Relaxed point defects in GaV3O9 (C2/c)

Each is one defect in a periodic cell, named by the atoms that it adds and removes. Nearby atoms may have rearranged, and its site needn't be the most stable one. Unless it was free, the lattice is the bulk crystal's, which may come from another functional.

One interstitial H atom (Ga4HO36V12, net moment 1 μB), relaxed in r2SCAN with the lattice free:
53
Lattice="6.9347 3.4647 0.014 1.1427 -3.4645 8.0642 11.6199 -0.0723 -16.1365" pbc="T T T"
O 13.92 0.764 -14.842
V 12.272 0.606 -14.709
O 11.866 -0.266 -13.357
Ga 12.165 -1.734 -12.087
O 13.705 -0.783 -11.367
O 10.988 -0.886 -10.766
V 9.345 -0.709 -10.613
O 15.537 1.155 -10.447
V 14.211 0.086 -10.048
O 12.877 1.115 -9.525
O 8.98 0.251 -9.305
O 14.709 -0.938 -8.842
O 10.836 0.908 -7.316
O 16.522 -0.367 -6.799
O 8.092 0.898 -6.722
O 12.647 -1.276 -6.644
V 6.456 0.674 -6.559
V 11.284 -0.253 -6.214
O 9.948 -1.289 -5.7
V 16.113 0.61 -5.517
O 14.454 0.777 -5.376
O 6.108 -0.344 -5.293
O 11.754 0.614 -4.629
O 9.835 -3.498 -4.021
Ga 13.363 1.633 -4.024
H 11.105 0.514 -3.909
O 7.985 -0.922 -3.305
O 5.23 -0.944 -2.737
O 13.668 0.15 -2.737
V 3.589 -0.73 -2.586
O 9.812 1.098 -2.607
V 8.433 0.107 -2.084
O 7.106 1.178 -1.751
V 13.259 -0.759 -1.413
O 11.603 -0.877 -1.326
O 3.212 0.138 -1.234
O 8.884 -0.749 -0.735
O 6.945 -3.441 0.019
Ga 10.404 -1.704 0.013
Ga 3.49 1.693 0.006
O 6.943 3.346 -0.002
O 5.055 0.767 0.73
O 10.675 -0.179 1.274
O 6.824 -1.22 1.703
V 5.497 -0.126 2.057
O 4.126 -1.128 2.499
V 10.314 0.746 2.601
O 8.675 0.914 2.766
O 5.945 0.857 3.314
O 4.076 -3.438 4.043
O 7.773 0.31 5.323
V 7.433 -0.726 6.57
O 5.794 -0.955 6.72

One O vacancy (Ga6O53V18), loosely relaxed in r2SCAN:
77
Lattice="-5.8318 0 8.059 -8.1051 0 -8.0666 -6.9685 -10.4074 -0.0038" pbc="T T T"
O -10.077 -2.603 -7.257
V -14.51 -9.72 -6.598
V -9.571 -3.614 -6.021
O -10.94 -4.608 -5.553
V -11.759 -6.177 -5.541
O -13.412 -5.95 -5.386
O -7.736 -0.335 -5.29
O -9.024 -2.738 -4.707
O -10.836 -0.074 -4.17
O -11.089 -7.016 -4.137
Ga -7.457 -1.846 -4
O -12.97 -4.194 -3.339
O -5.908 -0.913 -3.306
O -8.719 -7.773 -2.754
O -14.139 -6.603 -2.753
O -7.099 -3.419 -2.763
O -8.612 -0.983 -2.668
V -10.386 -7.659 -2.641
V -10.275 -0.742 -2.638
O -11.08 -9.279 -2.487
O -11.096 -2.299 -2.489
V -12.453 -10.3 -2.054
V -12.455 -3.303 -2.024
O -13.797 -9.222 -1.71
O -16.213 -7.787 -1.48
V -14.552 -7.627 -1.503
O -13.783 -2.281 -1.49
O -17.703 -10.139 -1.4
O -9.15 -4.49 -1.355
V -7.488 -4.319 -1.41
O -2.387 -1.017 -1.379
O -10.776 -6.712 -1.325
O -6.629 -5.91 -1.271
O -3.851 -3.296 -1.189
O -11.941 -4.289 -0.781
O -5.071 -0.796 -0.71
Ga -17.576 -8.518 -0.215
O -7.183 -10.349 0.016
Ga -10.412 -5.214 -0.044
O -6.962 -3.472 0.031
Ga -3.533 -1.734 0.031
O -13.95 -7.048 0.064
O -16.05 -9.467 0.688
O -8.91 -6.162 0.747
O -18.74 -9.422 1.111
O -17.291 -7.006 1.098
O -10.088 -3.689 1.215
O -3.206 -0.12 1.166
O -11.617 -6.017 1.26
O -4.716 -2.484 1.392
O -7.19 -1.077 1.431
V -13.258 -6.242 1.466
O -14.101 -4.681 1.522
V -6.382 -2.652 1.481
O -7.163 -8.14 1.729
V -8.522 -0.023 1.931
V -8.474 -7.037 2.1
O -9.821 -1.123 2.425
V -10.487 -2.76 2.547
V -10.514 -9.678 2.558
O -9.853 -8.032 2.562
O -12.149 -2.692 2.702
O -12.166 -9.587 2.804
O -6.782 -3.551 2.831
O -13.494 -7.14 2.856
O -14.927 -9.501 3.199
O -7.988 -6.029 3.346
Ga -6.428 -5.107 4.048
O -9.825 -3.455 4.037
Ga -13.356 -8.687 4.062
O -11.755 -7.969 5.04
O -13.194 -10.235 5.265
O -7.57 -4.3 5.439
V -9.234 -4.178 5.523
O -9.929 -5.826 5.58
V -11.165 -6.901 6.163
V -6.57 -0.753 6.608

One O vacancy (Ga6O53V18, charge +1, atomic moments summing to 0.8 μB), loosely relaxed in r2SCAN:
77
Lattice="-5.8318 0 8.059 -8.1051 0 -8.0666 -6.9685 -10.4074 -0.0038" pbc="T T T"
O -10.06 -2.667 -7.293
V -14.368 -9.662 -6.592
V -9.551 -3.557 -5.979
V -11.7 -6.079 -5.454
O -13.36 -5.934 -5.388
O -10.922 -4.506 -5.398
O -7.715 -0.24 -5.288
O -9.046 -2.558 -4.734
O -11.126 -6.971 -4.068
Ga -7.413 -1.777 -4.036
O -12.969 -4.29 -3.269
O -5.876 -0.879 -3.299
O -14.327 -6.731 -2.857
O -8.724 -7.75 -2.787
O -7.199 -3.298 -2.771
O -8.592 -0.877 -2.721
V -10.247 -0.799 -2.699
V -10.383 -7.657 -2.615
O -11.039 -9.29 -2.481
O -11.096 -2.276 -2.33
V -12.411 -10.292 -2.03
V -12.492 -3.337 -1.986
O -13.75 -9.215 -1.646
O -13.821 -2.273 -1.563
V -14.644 -7.698 -1.54
O -6.789 -5.834 -1.512
V -7.593 -4.245 -1.453
O -16.301 -8.047 -1.418
O -9.255 -4.418 -1.354
O -10.793 -6.726 -1.298
O -2.302 -0.886 -1.271
O -3.806 -3.257 -1.215
O -12.023 -4.286 -0.702
O -5.015 -0.794 -0.694
O -14.087 -6.92 -0.075
O -20.855 -10.366 -0.015
Ga -10.456 -5.248 -0.033
O -6.986 -3.513 0.03
Ga -3.49 -1.745 0.031
Ga -17.378 -8.408 0.156
O -16.028 -9.68 0.615
O -8.916 -6.203 0.662
O -17.066 -6.887 1.193
O -11.69 -6.109 1.241
O -10.119 -3.783 1.248
O -18.539 -9.417 1.342
O -3.158 -0.237 1.306
V -13.346 -6.237 1.393
O -4.68 -2.571 1.35
V -6.339 -2.725 1.467
O -7.096 -1.117 1.481
O -14.087 -4.642 1.613
O -7.064 -8.099 1.651
V -8.471 -0.142 1.947
V -8.437 -7.054 2.013
O -9.799 -8.073 2.472
O -9.725 -1.248 2.475
V -10.557 -9.662 2.572
V -10.501 -2.837 2.567
O -12.217 -9.544 2.682
O -13.713 -7.201 2.694
O -12.16 -2.644 2.665
O -6.735 -3.594 2.835
O -14.974 -9.548 3.192
O -8.012 -6.014 3.249
Ga -13.406 -8.668 3.977
Ga -6.453 -5.146 4.029
O -9.908 -10.315 4.108
O -9.918 -3.561 4.06
O -11.839 -7.712 4.672
O -13.133 -10.145 5.263
O -7.582 -4.339 5.405
V -9.243 -4.219 5.542
O -9.947 -5.85 5.685
V -11.318 -6.887 6.024
V -6.49 -0.681 6.609
O -10.84 -7.997 7.215

One O vacancy (Ga6O53V18, charge -1, atomic moments summing to 0.9 μB), loosely relaxed in r2SCAN:
77
Lattice="-5.8318 0 8.059 -8.1051 0 -8.0666 -6.9685 -10.4074 -0.0038" pbc="T T T"
O -10.069 -2.59 -7.25
V -14.518 -9.734 -6.599
V -9.567 -3.607 -6.019
V -11.767 -6.159 -5.532
O -10.94 -4.59 -5.545
O -13.422 -5.931 -5.391
O -7.738 -0.356 -5.294
O -9.017 -2.741 -4.701
O -10.847 -0.088 -4.183
O -11.099 -6.998 -4.122
Ga -7.433 -1.863 -3.995
O -12.963 -4.191 -3.339
O -5.893 -0.896 -3.318
O -8.715 -7.763 -2.76
O -14.121 -6.599 -2.776
O -7.066 -3.396 -2.762
O -8.6 -0.982 -2.681
V -10.266 -0.75 -2.652
V -10.38 -7.65 -2.639
O -11.063 -9.275 -2.486
O -11.095 -2.305 -2.489
V -12.443 -10.291 -2.061
V -12.451 -3.306 -2.02
O -13.787 -9.215 -1.725
O -16.189 -7.774 -1.491
V -14.535 -7.615 -1.519
O -13.777 -2.283 -1.477
O -17.692 -10.148 -1.419
O -9.154 -4.495 -1.361
V -7.483 -4.312 -1.415
O -2.395 -1.031 -1.383
O -10.773 -6.719 -1.313
O -6.621 -5.896 -1.258
O -3.868 -3.297 -1.157
O -11.94 -4.298 -0.777
O -5.073 -0.784 -0.713
Ga -17.621 -8.482 -0.25
O -7.2 -10.342 0.005
O -13.919 -7.032 0.046
Ga -10.39 -5.201 -0.041
O -6.948 -3.474 0.048
Ga -3.546 -1.748 0.031
O -16.09 -9.442 0.68
O -8.9 -6.186 0.736
O -18.756 -9.431 1.105
O -17.286 -6.99 1.119
O -10.057 -3.696 1.218
O -3.199 -0.116 1.151
O -11.602 -6.005 1.27
O -4.721 -2.448 1.408
O -7.22 -1.059 1.404
V -13.245 -6.233 1.458
O -14.101 -4.677 1.518
V -6.392 -2.642 1.482
O -7.165 -8.154 1.758
V -8.54 -0.007 1.916
V -8.477 -7.046 2.102
O -9.813 -1.115 2.433
V -10.522 -9.685 2.547
O -9.861 -8.039 2.557
V -10.475 -2.769 2.555
O -12.145 -2.692 2.695
O -12.176 -9.601 2.775
O -13.494 -7.138 2.839
O -6.797 -3.537 2.84
O -14.93 -9.48 3.187
O -7.997 -6.03 3.342
Ga -6.443 -5.087 4.045
O -9.841 -3.456 4.041
Ga -13.353 -8.695 4.053
O -11.763 -7.998 5.007
O -13.209 -10.258 5.251
O -7.56 -4.299 5.431
V -9.235 -4.179 5.547
O -9.942 -5.814 5.588
V -11.186 -6.907 6.141
V -6.579 -0.762 6.604

One O vacancy (Ga6O53V18, charge +2), loosely relaxed in r2SCAN:
77
Lattice="-5.8318 0 8.059 -8.1051 0 -8.0666 -6.9685 -10.4074 -0.0038" pbc="T T T"
O -10.093 -2.693 -7.231
O -11.638 -7.147 -6.761
O -13.225 -9.274 -6.561
V -14.808 -9.778 -6.477
V -9.68 -3.738 -6.006
O -11.2 -4.704 -5.7
O -13.95 -6.145 -5.6
V -12.088 -6.188 -5.518
O -8.001 -0.503 -5.283
O -9.097 -2.922 -4.67
O -11.439 -6.862 -4.061
O -17.64 -10.132 -4.028
Ga -7.552 -1.9 -3.948
O -12.997 -4.426 -3.317
O -8.872 -7.838 -3.161
O -6.049 -0.834 -3.224
O -14.539 -6.749 -2.914
O -11.266 -2.225 -2.761
V -10.444 -7.559 -2.709
O -7.082 -3.315 -2.693
O -8.739 -1.061 -2.602
V -10.369 -0.711 -2.573
O -11.245 -9.108 -2.503
V -12.473 -3.336 -2.121
V -12.538 -10.217 -2
O -7.082 -5.947 -1.677
O -13.958 -9.236 -1.603
O -13.803 -2.296 -1.619
V -14.753 -7.664 -1.512
V -7.512 -4.255 -1.389
O -2.291 -0.913 -1.363
O -10.491 -6.591 -1.339
O -17.797 -10.282 -1.192
O -16.374 -7.87 -1.155
O -9.156 -4.14 -1.146
O -3.899 -3.164 -1.083
O -11.835 -4.146 -0.82
O -4.96 -0.624 -0.669
O -13.889 -6.868 -0.207
O -7.078 -10.385 0.01
Ga -10.329 -5.139 0.014
Ga -17.663 -8.755 0.052
O -6.581 -3.832 0.065
Ga -3.48 -1.648 0.073
O -8.533 -6.043 0.767
O -16.194 -9.595 0.939
O -7.401 -1.406 1.091
O -11.569 -6.034 1.176
V -13.234 -6.251 1.307
O -2.818 -0.228 1.289
O -10.07 -3.753 1.392
V -6.341 -2.781 1.449
O -14.183 -4.769 1.539
O -4.736 -2.306 1.462
V -8.435 -0.26 1.948
O -8.061 -8.467 2.048
V -7.651 -6.635 2.038
V -9.839 -9.466 2.456
O -11.392 -8.954 2.521
O -13.556 -7.312 2.542
V -10.521 -2.804 2.692
O -9.685 -1.232 2.711
O -12.182 -2.635 2.75
O -6.77 -3.612 2.864
O -14.396 -9.888 3.022
O -8.319 -5.962 3.372
Ga -13.217 -8.675 3.888
Ga -6.602 -5.046 4.204
O -10.014 -3.546 4.206
O -11.77 -7.741 4.706
O -13.017 -10.115 5.253
O -7.68 -4.278 5.552
V -9.354 -4.154 5.698
O -10.092 -5.754 5.898
V -11.443 -6.856 6.083
V -6.477 -0.707 6.537
O -11.1 -7.87 7.377

One O vacancy (Ga6O53V18, charge +1, atomic moments summing to 0.7 μB), loosely relaxed in HSE06:
77
Lattice="-5.8318 0 8.059 -8.1051 0 -8.0666 -6.9685 -10.4074 -0.0038" pbc="T T T"
O -10.167 -2.913 -7.461
V -14.432 -9.531 -6.62
V -9.576 -3.608 -6.083
O -10.844 -4.661 -5.474
V -11.558 -6.261 -5.362
O -7.909 -0.013 -5.325
O -13.211 -6.154 -5.229
O -9.149 -2.454 -4.97
Ga -7.6 -1.666 -4.097
Ga -14.467 -5.228 -4.049
O -10.912 -6.889 -3.861
O -13.124 -3.999 -3.349
O -6.085 -0.751 -3.309
O -7.397 -3.257 -2.934
O -8.771 -0.83 -2.753
O -8.662 -7.947 -2.613
O -14.147 -6.549 -2.602
O -11.121 -9.281 -2.469
V -10.296 -7.723 -2.454
V -10.399 -0.65 -2.549
O -11.157 -2.231 -2.369
V -12.503 -10.265 -2.031
V -12.514 -3.274 -1.994
O -13.775 -9.152 -1.56
O -6.806 -5.726 -1.647
V -7.696 -4.187 -1.602
O -9.318 -4.481 -1.451
O -3.883 -3.244 -1.494
V -14.511 -7.568 -1.352
O -17.717 -10.062 -1.278
O -13.746 -2.2 -1.297
O -2.283 -0.92 -1.255
O -16.15 -7.738 -1.191
O -10.631 -6.857 -1.084
O -12.051 -4.418 -0.899
O -5.061 -0.84 -0.783
O -7.153 -3.372 -0.164
Ga -3.566 -1.894 -0.1
O -7.081 -10.051 -0.007
Ga -17.351 -8.631 0.047
Ga -10.471 -5.174 -0.034
O -13.841 -6.973 0.159
O -15.906 -9.749 0.737
O -8.823 -5.907 0.847
O -10.288 -3.517 1.056
O -4.778 -2.829 1.132
O -3.325 -0.534 1.331
O -18.628 -9.456 1.364
O -16.997 -7.238 1.424
O -11.56 -5.95 1.392
V -6.41 -2.884 1.353
V -13.196 -6.181 1.576
O -14.019 -4.622 1.65
O -7.048 -1.266 1.67
V -8.382 -7.089 1.896
O -9.485 -8.395 2.048
V -8.377 -0.186 2.051
V -10.509 -9.816 2.499
V -10.613 -2.711 2.466
O -6.781 -3.954 2.558
O -12.235 -2.379 2.592
O -9.691 -1.215 2.605
O -12.099 -9.412 2.668
O -13.508 -7.08 2.926
O -14.844 -9.546 3.225
O -7.704 -6.542 3.287
O -10.099 -3.697 3.821
O -9.924 -10.373 4.035
Ga -13.316 -8.695 4.063
O -11.764 -7.914 4.954
O -7.709 -4.35 5.113
O -13.105 -10.31 5.249
V -9.344 -4.248 5.308
O -9.974 -5.876 5.553
V -11.321 -6.833 6.122
V -6.491 -0.674 6.662
O -10.846 -7.625 7.52

One O vacancy (Ga6O53V18), relaxed in HSE06:
77
Lattice="-5.8318 0 8.059 -8.1051 0 -8.0666 -6.9685 -10.4074 -0.0038" pbc="T T T"
O -10.138 -2.969 -7.395
O -13.031 -9.069 -6.803
V -14.65 -9.411 -6.651
V -9.505 -3.602 -6.005
V -11.505 -6.232 -5.374
O -14.938 -10.356 -5.323
O -10.725 -4.657 -5.323
O -13.129 -6.007 -5.215
O -9.156 -2.398 -4.929
Ga -7.644 -1.498 -4.112
O -10.894 -7.056 -3.951
Ga -14.445 -5.211 -4.023
O -6.104 -0.646 -3.315
O -13.102 -3.993 -3.233
O -7.47 -3.061 -2.852
O -8.831 -0.674 -2.75
O -8.627 -7.996 -2.646
O -14.093 -6.558 -2.589
V -10.262 -7.778 -2.492
V -10.462 -0.629 -2.507
O -11.048 -9.353 -2.394
O -11.072 -2.26 -2.219
V -12.472 -10.279 -1.985
O -6.819 -5.658 -1.998
V -12.458 -3.287 -1.878
V -7.664 -4.147 -1.626
O -13.683 -9.132 -1.44
O -17.833 -9.991 -1.285
O -16.149 -7.754 -1.276
V -14.509 -7.567 -1.349
O -9.265 -4.457 -1.342
O -3.874 -3.452 -1.308
O -2.286 -1.106 -1.317
O -10.617 -6.848 -1.174
O -13.654 -2.174 -1.183
O -11.978 -4.438 -0.797
O -5.056 -0.961 -0.816
O -7.274 -10.001 -0.063
O -6.965 -3.548 -0.145
Ga -3.535 -1.949 -0.057
Ga -17.461 -8.512 0.004
Ga -10.37 -5.286 0.042
O -13.956 -6.886 0.172
O -15.987 -9.614 0.707
O -8.772 -6.181 0.791
O -10.267 -3.675 1.236
O -16.995 -7.079 1.308
O -4.754 -2.737 1.269
O -3.26 -0.492 1.266
O -11.557 -6.098 1.374
V -6.396 -2.868 1.371
O -7.176 -1.276 1.484
V -13.2 -6.208 1.591
O -13.919 -4.604 1.777
V -8.446 -0.149 1.944
V -8.305 -7.253 1.978
O -9.547 -8.423 2.333
O -9.805 -1.135 2.429
V -10.54 -9.876 2.516
V -10.644 -2.678 2.51
O -12.158 -9.524 2.601
O -6.779 -3.858 2.634
O -12.266 -2.366 2.633
O -13.545 -7.155 2.898
O -14.873 -9.616 3.191
O -7.581 -6.53 3.277
Ga -13.32 -8.792 4.019
O -10.062 -3.372 4.002
O -3.123 -0.164 4.055
O -11.738 -8.003 4.838
O -13.135 -10.393 5.22
O -9.982 -5.846 5.197
O -7.679 -4.33 5.155
V -9.316 -4.227 5.34
V -11.32 -6.775 5.867
V -6.511 -0.712 6.668
O -10.764 -7.378 7.298

One O vacancy (Ga6O53V18, charge +2), loosely relaxed in HSE06:
77
Lattice="-5.8318 0 8.059 -8.1051 0 -8.0666 -6.9685 -10.4074 -0.0038" pbc="T T T"
O -10.103 -2.728 -7.245
V -14.529 -9.972 -6.554
V -9.719 -3.753 -6.016
O -13.689 -6.288 -5.839
V -11.94 -6.281 -5.659
O -11.2 -4.723 -5.676
O -7.709 -0.646 -5.334
O -9.089 -2.953 -4.72
O -11.485 -6.974 -4.139
O -17.672 -9.908 -4.002
Ga -7.54 -1.989 -3.895
O -13 -4.421 -3.275
O -6.008 -0.946 -3.126
O -11.399 -2.084 -2.97
O -9.07 -7.527 -2.874
O -14.313 -6.795 -2.861
O -8.809 -1.063 -2.749
V -10.404 -0.625 -2.704
V -10.713 -7.477 -2.622
O -7.26 -3.359 -2.558
O -11.327 -9.092 -2.39
V -12.579 -3.157 -2.268
V -12.562 -10.291 -1.937
O -14.008 -9.343 -1.623
O -6.95 -5.897 -1.567
V -14.7 -7.738 -1.542
O -11.02 -6.444 -1.37
O -17.749 -10.31 -1.258
O -16.336 -7.873 -1.345
V -7.626 -4.306 -1.263
O -2.383 -0.872 -1.272
O -9.276 -4.395 -1.113
O -3.93 -3.184 -1.1
O -12.013 -3.741 -0.817
O -5.037 -0.664 -0.585
Ga -17.528 -8.781 -0.079
O -13.968 -7.027 -0.123
Ga -10.757 -4.93 -0.087
O -13.928 -0.198 -0.012
O -6.852 -3.644 0.165
Ga -3.54 -1.671 0.152
O -16.038 -9.631 0.805
O -8.055 -6.211 0.78
O -17.177 -7.184 1.194
O -11.775 -5.908 1.158
O -2.901 -0.249 1.344
O -18.829 -9.391 1.367
V -13.364 -6.347 1.358
O -10.127 -3.796 1.378
O -4.739 -2.443 1.499
O -7.255 -1.272 1.548
O -14.328 -4.907 1.563
V -6.356 -2.781 1.604
O -7.673 -8.677 2.004
V -8.542 -0.189 2.044
O -10.436 -8.198 2.095
V -7.325 -6.805 2.051
V -9.462 -9.407 2.351
O -9.893 -1.202 2.514
O -13.565 -7.424 2.6
V -10.502 -2.856 2.692
O -12.132 -2.874 2.935
O -6.704 -3.685 2.961
O -14.893 -9.685 3.288
O -7.998 -6.063 3.371
Ga -13.663 -8.498 4.169
O -9.718 -3.425 4.157
Ga -6.632 -5.081 4.352
O -11.972 -7.746 4.703
O -13.272 -9.954 5.362
O -10.159 -5.708 5.671
O -7.69 -4.409 5.732
V -9.343 -4.15 5.693
V -11.43 -6.864 6.004
O -5.907 -2.217 6.08
V -6.605 -0.673 6.542
O -10.951 -7.846 7.261

One interstitial H atom (Ga6HO54V18, charge +1), loosely relaxed in r2SCAN:
79
Lattice="-5.8318 0 8.059 -8.1051 0 -8.0666 -6.9685 -10.4074 -0.0038" pbc="T T T"
O -10.089 -2.797 -7.429
V -14.385 -9.608 -6.549
V -9.54 -3.591 -6.075
H -13.969 -6.81 -5.854
V -11.634 -6.216 -5.484
O -10.874 -4.668 -5.527
O -13.433 -6.071 -5.39
O -7.805 -0.101 -5.205
O -9.12 -2.51 -4.88
O -11.059 -7.023 -4.081
Ga -7.531 -1.725 -4.052
O -11.103 -0.163 -3.972
O -13.005 -4.217 -3.385
O -5.96 -0.896 -3.276
O -7.335 -3.32 -2.885
O -14.303 -6.608 -2.797
O -8.698 -7.785 -2.698
O -8.696 -0.914 -2.689
V -10.359 -7.73 -2.58
O -11.04 -9.349 -2.517
V -10.355 -0.822 -2.521
O -11.035 -2.453 -2.383
V -12.457 -10.292 -2.037
V -12.481 -3.381 -2.02
O -13.755 -9.158 -1.688
V -14.611 -7.622 -1.505
O -6.79 -5.758 -1.495
V -7.665 -4.214 -1.511
O -13.719 -2.247 -1.49
O -16.255 -7.899 -1.369
O -9.307 -4.508 -1.379
O -10.819 -6.826 -1.264
O -3.92 -3.188 -1.331
O -2.274 -0.916 -1.294
O -17.724 -10.294 -1.199
O -12.09 -4.445 -0.794
O -5.045 -0.766 -0.689
O -7.1 -3.378 -0.07
Ga -17.398 -8.75 -0.04
O -14.009 -6.922 -0.008
Ga -10.5 -5.28 -0.034
Ga -3.515 -1.772 -0.024
O -7.031 -10.297 0.09
O -8.975 -6.232 0.723
O -15.833 -9.531 0.764
O -17.156 -7.109 1.236
O -10.244 -3.733 1.159
O -11.643 -6.138 1.324
O -4.698 -2.69 1.256
O -3.202 -0.35 1.299
O -18.554 -9.512 1.363
V -6.361 -2.737 1.401
V -13.302 -6.253 1.461
O -14.014 -4.628 1.621
O -6.999 -1.096 1.553
O -6.876 -7.901 1.693
V -8.387 -0.124 2.026
V -8.437 -7.076 2.051
O -9.701 -1.227 2.4
O -9.606 -8.274 2.533
V -10.577 -2.767 2.482
V -10.518 -9.799 2.613
O -12.223 -2.489 2.607
O -12.156 -9.5 2.721
O -6.782 -3.675 2.718
O -13.703 -7.195 2.774
O -8.037 -6.034 3.292
O -14.899 -9.624 3.351
O -10.009 -3.548 3.948
Ga -13.348 -8.678 4.047
Ga -6.498 -5.086 4.054
O -11.814 -7.722 4.768
O -13.053 -10.149 5.342
O -7.639 -4.202 5.342
V -9.31 -4.155 5.448
O -9.949 -5.793 5.639
V -11.31 -6.817 6.077
V -6.455 -0.688 6.665
O -10.84 -7.805 7.351

One interstitial H atom (Ga6HO54V18, charge -1), loosely relaxed in r2SCAN:
79
Lattice="-5.8318 0 8.059 -8.1051 0 -8.0666 -6.9685 -10.4074 -0.0038" pbc="T T T"
O -8.035 -0.028 -7.889
O -10.04 -2.793 -7.399
V -14.34 -9.629 -6.474
V -9.543 -3.604 -6.008
V -11.718 -6.148 -5.511
O -10.89 -4.567 -5.453
O -13.379 -5.912 -5.402
O -7.731 -0.091 -5.088
O -9.098 -2.503 -4.814
O -11.095 -6.967 -4.089
Ga -7.518 -1.763 -4.006
O -17.885 -10.346 -3.848
O -13.035 -4.139 -3.361
O -5.916 -1.014 -3.2
O -7.274 -3.396 -2.891
O -8.706 -7.83 -2.773
O -14.244 -6.588 -2.822
O -11.092 -9.318 -2.61
V -10.372 -7.682 -2.635
O -8.63 -0.989 -2.56
O -11.117 -2.314 -2.368
V -10.284 -0.749 -2.415
V -12.47 -10.232 -2.098
V -12.505 -3.328 -1.999
O -13.76 -9.154 -1.69
V -14.627 -7.587 -1.533
O -6.889 -5.862 -1.536
V -7.679 -4.276 -1.527
O -13.817 -2.276 -1.473
O -16.278 -7.861 -1.392
O -9.338 -4.472 -1.412
O -10.818 -6.821 -1.267
O -3.876 -3.058 -1.343
O -2.282 -0.788 -1.198
O -17.608 -10.259 -1.057
O -12.081 -4.406 -0.791
O -5.014 -0.604 -0.486
Ga -10.509 -5.31 -0.061
O -7.039 -3.496 -0.073
Ga -17.39 -8.604 0.043
O -13.979 -6.914 -0.031
Ga -3.429 -1.746 0.06
H -5.711 -0.58 0.211
O -8.925 -6.167 0.687
O -15.78 -9.396 0.84
O -10.23 -3.754 1.148
O -17.141 -7.001 1.161
O -11.639 -6.122 1.314
O -4.691 -2.664 1.276
O -6.961 -1.077 1.304
O -18.514 -9.419 1.446
V -6.358 -2.775 1.383
O -3.063 -0.377 1.449
V -13.3 -6.295 1.462
O -7.025 -8.042 1.622
O -14.045 -4.691 1.715
V -8.427 -7.055 2.014
V -8.338 -0.137 1.962
O -9.648 -1.251 2.289
O -9.721 -8.155 2.47
V -10.558 -2.776 2.46
O -12.201 -2.487 2.611
V -10.443 -9.758 2.696
O -13.674 -7.329 2.722
O -12.109 -9.639 2.794
O -6.837 -3.593 2.755
O -8.016 -6.042 3.283
O -14.789 -9.805 3.365
O -9.959 -3.515 3.94
Ga -6.46 -5.11 4.003
Ga -13.32 -8.721 4.06
O -11.776 -7.728 4.711
O -7.642 -4.255 5.339
O -12.98 -10.125 5.435
V -9.3 -4.101 5.468
O -10.028 -5.705 5.698
V -11.332 -6.83 6.057
V -6.442 -0.672 6.738
O -10.887 -7.847 7.314

One interstitial H atom (Ga6HO54V18, charge +1), loosely relaxed in HSE06:
79
Lattice="-5.8318 0 8.059 -8.1051 0 -8.0666 -6.9685 -10.4074 -0.0038" pbc="T T T"
O -10.114 -2.815 -7.397
V -14.385 -9.606 -6.561
V -9.546 -3.612 -6.073
H -13.955 -6.815 -5.848
V -11.635 -6.22 -5.479
O -10.88 -4.681 -5.52
O -13.431 -6.098 -5.382
O -7.782 -0.119 -5.245
O -9.097 -2.545 -4.899
O -11.06 -7.011 -4.08
Ga -7.527 -1.732 -4.052
O -11.099 -0.134 -3.976
O -13.031 -4.206 -3.356
O -5.988 -0.877 -3.242
O -7.349 -3.316 -2.857
O -14.316 -6.608 -2.771
O -8.722 -7.794 -2.731
O -8.723 -0.913 -2.732
V -10.362 -7.721 -2.589
O -11.066 -9.322 -2.532
V -10.361 -0.816 -2.545
O -11.059 -2.428 -2.414
V -12.462 -10.273 -2.034
V -12.483 -3.364 -2.024
O -13.75 -9.145 -1.674
V -14.605 -7.618 -1.493
O -6.777 -5.746 -1.492
V -7.657 -4.212 -1.501
O -13.707 -2.23 -1.485
O -9.281 -4.501 -1.353
O -16.231 -7.896 -1.341
O -10.785 -6.817 -1.282
O -3.893 -3.178 -1.342
O -2.248 -0.92 -1.263
O -17.703 -10.293 -1.231
O -12.057 -4.409 -0.818
O -5.024 -0.734 -0.707
Ga -17.397 -8.771 -0.059
O -7.09 -3.384 -0.07
O -14.004 -6.923 -0.006
Ga -10.489 -5.276 -0.033
Ga -3.516 -1.761 -0.021
O -7.022 -10.284 0.081
O -15.864 -9.565 0.783
O -8.977 -6.233 0.755
O -10.256 -3.738 1.189
O -4.723 -2.67 1.237
O -18.573 -9.504 1.333
O -17.145 -7.104 1.267
O -11.661 -6.128 1.295
O -3.218 -0.346 1.318
V -6.366 -2.749 1.399
V -13.3 -6.258 1.455
O -7.03 -1.126 1.542
O -14.037 -4.653 1.619
O -6.889 -7.914 1.701
V -8.396 -0.144 2.025
V -8.434 -7.084 2.058
O -9.693 -1.247 2.419
O -9.619 -8.267 2.519
V -10.57 -2.777 2.497
V -10.519 -9.791 2.611
O -12.198 -2.498 2.636
O -12.141 -9.507 2.735
O -6.76 -3.694 2.699
O -13.671 -7.206 2.751
O -14.877 -9.65 3.32
O -8.027 -6.058 3.288
Ga -13.345 -8.684 4.044
O -10.008 -3.548 3.96
Ga -6.502 -5.089 4.062
O -11.832 -7.711 4.793
O -7.662 -4.214 5.324
O -13.077 -10.151 5.355
V -9.314 -4.149 5.451
O -9.971 -5.772 5.638
V -11.312 -6.808 6.077
V -6.449 -0.682 6.672
O -10.813 -7.784 7.328
